Relaxed structures: InAs/In0.25Al0.75P0.3125Sb0.6875 on InP(001)

Each layer is strained to the substrate's lattice, and an alloy is one quasirandom cell.

Bulk In0.25Al0.75P0.3125Sb0.6875, strained in its (001) plane (12 Al, 4 In, 5 P and 11 Sb atoms), relaxed in r2SCAN+rVV10:
32
Lattice="8.3226 0 0 0 8.3226 0 0 0 12.3463" pbc="T T T"
Al 4.091 4.171 0.461
Al 0.073 4.358 0.56
Al 4.219 8.298 0.611
In 8.23 8.193 0.757
Sb 6.223 4.179 2.017
P 6.085 8.294 2.083
Sb 2.107 4.198 2.212
Sb 2.188 8.305 2.303
In 6.22 1.941 3.694
In 6.189 6.367 3.731
Al 2.084 2.108 3.826
Al 2.1 6.227 3.847
Sb 0.055 2.019 5.481
Sb 4.096 2.032 5.501
Sb 0.061 6.293 5.464
Sb 4.076 6.288 5.489
Al 0.028 4.164 7.007
Al 4.152 4.184 6.981
Al 0.21 8.307 7.181
Al 3.991 8.29 7.16
Sb 6.226 4.293 8.533
Sb 6.245 8.208 8.531
Sb 2.12 4.163 8.631
P 2.124 8.281 8.665
Al 2.248 1.914 10.052
In 6.087 2.089 10.141
Al 2.112 6.366 10.154
Al 6.231 6.252 10.275
Sb 0.116 2.129 11.549
P 0.033 6.234 11.455
P 4.141 6.285 11.549
P 4.036 2.022 11.635

A superlattice of the two layers (17 Al, 24 As, 31 In, 6 P and 18 Sb atoms), relaxed in r2SCAN:
96
Lattice="8.3226 0 0 0 8.3226 0 0 0 37.441" pbc="T T T"
In 0.003 0.005 0.846
In 8.282 4.157 0.809
In 4.137 0.045 0.895
In 4.177 4.127 0.908
As 2.056 0.012 2.445
As 6.246 0.015 2.418
As 2.041 4.152 2.398
As 6.259 4.152 2.445
In 2.058 2.096 4.001
In 6.247 2.074 4.01
In 2.067 6.229 3.98
In 6.239 6.253 3.986
As 4.153 6.24 5.544
As 4.151 2.085 5.554
As 8.317 2.083 5.579
As 8.317 6.242 5.555
In 4.16 4.165 7.121
In 8.318 4.169 7.13
In 4.156 8.322 7.115
In 8.32 8.317 7.125
As 2.079 4.164 8.687
As 6.238 4.164 8.69
As 2.079 8.321 8.683
As 6.238 8.321 8.685
In 2.075 2.078 10.247
In 6.249 2.08 10.25
In 2.079 6.246 10.25
In 6.245 6.243 10.254
As 0.004 2.083 11.825
As 4.161 2.074 11.8
As 0.004 6.239 11.823
As 4.16 6.249 11.808
In 4.173 0.002 13.375
In 0.019 4.163 13.399
In 4.151 4.159 13.352
In 0 8.32 13.388
As 6.223 4.163 14.914
As 2.094 8.322 14.939
As 2.111 4.16 14.962
As 6.242 8.321 14.954
In 2.118 2.064 16.516
In 6.226 2.1 16.49
In 6.222 6.223 16.499
In 2.123 6.256 16.518
As 0 2.15 18.024
As 0.004 6.177 18.033
As 4.186 2.052 18.13
As 4.183 6.265 18.145
Al 0.025 4.158 19.393
Al 4.167 4.152 19.429
Al 4.277 0.005 19.528
In 8.242 0.007 19.532
P 6.152 0.005 20.955
Sb 2.08 4.137 21.032
Sb 6.269 4.149 20.968
Sb 2.178 0.021 21.118
In 6.226 1.922 22.609
Al 2.063 6.219 22.607
In 6.243 6.391 22.579
Al 2.092 2.102 22.693
Sb 4.058 6.292 24.244
Sb 0.073 2.015 24.345
Sb 0.093 6.295 24.303
Sb 4.09 2.029 24.362
Al 0.033 4.169 25.833
Al 4.15 4.213 25.779
Al 0.221 8.301 26.009
Al 3.985 8.262 25.959
Sb 6.221 4.3 27.332
Sb 6.241 8.198 27.32
Sb 2.128 4.17 27.432
P 2.132 8.274 27.461
Al 2.246 1.91 28.825
In 6.081 2.084 28.922
Al 2.11 6.371 28.934
Al 6.227 6.255 29.064
P 0.037 6.246 30.216
Sb 0.12 2.123 30.32
P 4.128 6.291 30.307
P 4.021 2.019 30.399
Al 4.06 4.177 31.536
Al 0.094 4.37 31.645
Al 4.201 8.295 31.708
In 8.24 8.186 31.878
Sb 6.211 4.185 33.02
P 6.069 8.283 33.157
Sb 2.11 4.226 33.317
Sb 2.198 8.286 33.431
In 6.197 1.977 34.69
In 6.129 6.324 34.761
Al 2.074 2.12 34.9
Al 2.115 6.224 35.009
Sb 0 2.06 36.456
Sb 4.115 2.093 36.503
Sb 8.301 6.263 36.475
Sb 4.118 6.243 36.626
